Relaxed surfaces of AgAl2F7 (Imma)

Miller indices refer to the conventional cell with roughly a = 6.8 Å, b = 9.6 Å, c = 7.2 Å. A slab's termination, or an adsorbate's site, needn't be the most stable one. Unless it was free, the lattice is the bulk crystal's, which may come from another functional.

A (010) slab (4 Ag, 8 Al and 28 F atoms), relaxed in r2SCAN with the first 26 atoms held:
40
Lattice="6.8659 0 0 0 7.3119 0 0 0 25.7228" pbc="T T F"
Ag 1.716 1.828 10.431
Ag 5.149 1.828 10.431
F 3.433 4.894 10.431
Al 1.716 5.484 10.431
Al 5.149 5.484 10.431
F 0 6.073 10.431
F 1.301 4.259 11.696
F 5.565 4.259 11.696
F 2.132 6.709 11.696
F 4.734 6.709 11.696
F 3.433 1.554 12.061
F 0 2.102 12.061
Al 3.433 0 12.861
Al 0 3.656 12.861
F 0 5.21 13.662
F 3.433 5.758 13.662
F 2.132 0.603 14.027
F 4.734 0.603 14.027
F 1.301 3.053 14.027
F 5.565 3.053 14.027
F 0 1.238 15.292
Al 1.716 1.828 15.292
Al 5.149 1.828 15.292
F 3.433 2.417 15.292
Ag 1.716 5.484 15.292
Ag 5.149 5.484 15.292
F 0 4.035 6.602
Al 0 3.622 8.167
F 0 2.008 8.636
F 1.326 4.199 9.12
F 5.54 4.199 9.12
F 2.015 6.716 9.259
F 4.851 6.716 9.259
F 1.418 3.06 16.464
F 5.448 3.06 16.464
F 2.107 0.543 16.603
F 4.758 0.543 16.603
F 3.433 5.663 17.087
Al 3.433 7.278 17.555
F 3.433 0.379 19.12

A (010) slab (4 Ag, 8 Al and 28 F atoms), relaxed in r2SCAN with the first 27 atoms held:
40
Lattice="6.8659 0 0 0 7.3119 0 0 0 25.7228" pbc="T T F"
F 0 4.035 5.352
Al 0 3.622 6.917
F 0 2.008 7.386
F 1.326 4.199 7.87
F 5.54 4.199 7.87
F 2.015 6.716 8.009
F 4.851 6.716 8.009
Ag 1.716 1.828 9.181
Ag 5.149 1.828 9.181
F 3.433 4.894 9.181
Al 1.716 5.484 9.181
Al 5.149 5.484 9.181
F 0 6.073 9.181
F 1.301 4.259 10.446
F 5.565 4.259 10.446
F 2.132 6.709 10.446
F 4.734 6.709 10.446
F 3.433 1.554 10.811
F 0 2.102 10.811
Al 3.433 0 11.611
Al 0 3.656 11.611
F 0 5.21 12.412
F 3.433 5.758 12.412
F 2.132 0.603 12.777
F 4.734 0.603 12.777
F 1.301 3.053 12.777
F 5.565 3.053 12.777
F 3.433 2.317 13.999
F 0 1.205 14.053
Al 1.689 1.852 14.05
Al 5.176 1.852 14.05
Ag 1.78 5.136 14.102
Ag 5.086 5.136 14.102
F 1.421 3.081 15.232
F 5.445 3.081 15.232
F 2.096 0.571 15.366
F 4.77 0.571 15.366
F 3.433 5.67 15.887
Al 3.433 7.302 16.29
F 3.433 0.422 17.854

A (010) slab with CO added as an adsorbate (4 Ag, 8 Al, 1 C, 28 F and 1 O atoms), relaxed in r2SCAN with the first 27 atoms held:
42
Lattice="6.8659 0 0 0 7.3119 0 0 0 25.7228" pbc="T T F"
F 0 4.035 5.352
Al 0 3.622 6.917
F 0 2.008 7.386
F 1.326 4.199 7.87
F 5.54 4.199 7.87
F 2.015 6.716 8.009
F 4.851 6.716 8.009
Ag 1.716 1.828 9.181
Ag 5.149 1.828 9.181
F 3.433 4.894 9.181
Al 1.716 5.484 9.181
Al 5.149 5.484 9.181
F 0 6.073 9.181
F 1.301 4.259 10.446
F 5.565 4.259 10.446
F 2.132 6.709 10.446
F 4.734 6.709 10.446
F 3.433 1.554 10.811
F 0 2.102 10.811
Al 3.433 0 11.611
Al 0 3.656 11.611
F 0 5.21 12.412
F 3.433 5.758 12.412
F 2.132 0.603 12.777
F 4.734 0.603 12.777
F 1.301 3.053 12.777
F 5.565 3.053 12.777
Al 1.678 1.814 14.023
Al 5.175 1.837 14.024
F 3.425 2.31 13.999
F 6.864 1.191 14.055
Ag 2.834 4.786 14.296
Ag 6.68 5.097 14.559
F 1.446 3.049 15.239
F 5.44 3.027 15.248
F 4.756 0.546 15.347
F 2.095 0.559 15.36
Al 3.432 0.147 16.373
F 3.408 5.788 16.397
C 6.792 5.498 16.541
O 6.85 5.573 17.661
F 3.44 0.919 17.806

A (010) slab with CO added as an adsorbate (4 Ag, 8 Al, 1 C, 28 F and 1 O atoms), relaxed in r2SCAN with the first 27 atoms held:
42
Lattice="6.8659 0 0 0 7.3119 0 0 0 25.7228" pbc="T T F"
F 0 4.035 5.352
Al 0 3.622 6.917
F 0 2.008 7.386
F 1.326 4.199 7.87
F 5.54 4.199 7.87
F 2.015 6.716 8.009
F 4.851 6.716 8.009
Ag 1.716 1.828 9.181
Ag 5.149 1.828 9.181
F 3.433 4.894 9.181
Al 1.716 5.484 9.181
Al 5.149 5.484 9.181
F 0 6.073 9.181
F 1.301 4.259 10.446
F 5.565 4.259 10.446
F 2.132 6.709 10.446
F 4.734 6.709 10.446
F 3.433 1.554 10.811
F 0 2.102 10.811
Al 3.433 0 11.611
Al 0 3.656 11.611
F 0 5.21 12.412
F 3.433 5.758 12.412
F 2.132 0.603 12.777
F 4.734 0.603 12.777
F 1.301 3.053 12.777
F 5.565 3.053 12.777
Al 1.694 1.859 14.05
Al 5.173 1.86 14.05
F 3.433 2.325 13.982
F 0 1.212 14.056
Ag 1.691 5.228 14.132
Ag 5.185 5.231 14.137
F 1.437 3.065 15.248
F 5.43 3.069 15.246
F 2.103 0.587 15.376
F 4.764 0.59 15.377
C 0.007 5.587 15.535
F 3.439 5.678 15.843
Al 3.435 7.301 16.294
O 0.007 5.698 16.665
F 3.434 0.374 17.87

A (010) slab with CO added as an adsorbate (4 Ag, 8 Al, 1 C, 28 F and 1 O atoms), relaxed in r2SCAN with the first 27 atoms held:
42
Lattice="6.8659 0 0 0 7.3119 0 0 0 25.7228" pbc="T T F"
F 0 4.035 5.352
Al 0 3.622 6.917
F 0 2.008 7.386
F 1.326 4.199 7.87
F 5.54 4.199 7.87
F 2.015 6.716 8.009
F 4.851 6.716 8.009
Ag 1.716 1.828 9.181
Ag 5.149 1.828 9.181
F 3.433 4.894 9.181
Al 1.716 5.484 9.181
Al 5.149 5.484 9.181
F 0 6.073 9.181
F 1.301 4.259 10.446
F 5.565 4.259 10.446
F 2.132 6.709 10.446
F 4.734 6.709 10.446
F 3.433 1.554 10.811
F 0 2.102 10.811
Al 3.433 0 11.611
Al 0 3.656 11.611
F 0 5.21 12.412
F 3.433 5.758 12.412
F 2.132 0.603 12.777
F 4.734 0.603 12.777
F 1.301 3.053 12.777
F 5.565 3.053 12.777
F 0 1.211 14.034
Al 1.687 1.845 14.045
Al 5.179 1.844 14.045
F 3.433 2.303 14.013
Ag 1.745 5.182 14.101
Ag 5.12 5.183 14.1
F 1.428 3.067 15.246
F 5.435 3.065 15.248
F 2.05 0.562 15.366
F 4.818 0.559 15.364
F 3.433 5.784 15.711
Al 3.434 0.088 16.321
C 3.441 2.284 17.062
O 3.446 3.221 17.675
F 3.436 7.171 17.953

A (010) slab with CO added as an adsorbate (4 Ag, 8 Al, 1 C, 28 F and 1 O atoms), relaxed in r2SCAN with the first 27 atoms held:
42
Lattice="6.8659 0 0 0 7.3119 0 0 0 25.7228" pbc="T T F"
F 0 4.035 5.352
Al 0 3.622 6.917
F 0 2.008 7.386
F 1.326 4.199 7.87
F 5.54 4.199 7.87
F 2.015 6.716 8.009
F 4.851 6.716 8.009
Ag 1.716 1.828 9.181
Ag 5.149 1.828 9.181
F 3.433 4.894 9.181
Al 1.716 5.484 9.181
Al 5.149 5.484 9.181
F 0 6.073 9.181
F 1.301 4.259 10.446
F 5.565 4.259 10.446
F 2.132 6.709 10.446
F 4.734 6.709 10.446
F 3.433 1.554 10.811
F 0 2.102 10.811
Al 3.433 0 11.611
Al 0 3.656 11.611
F 0 5.21 12.412
F 3.433 5.758 12.412
F 2.132 0.603 12.777
F 4.734 0.603 12.777
F 1.301 3.053 12.777
F 5.565 3.053 12.777
Al 5.175 1.85 14.048
Al 1.691 1.85 14.049
F 3.434 2.319 13.995
F 0 1.208 14.053
Ag 5.074 5.15 14.101
Ag 1.787 5.151 14.1
F 1.427 3.072 15.24
F 5.439 3.075 15.238
F 2.1 0.569 15.361
F 4.768 0.57 15.361
F 3.435 5.669 15.938
O 0.027 5.502 16.318
Al 3.434 7.31 16.294
C 0.019 4.789 17.199
F 3.432 0.449 17.854
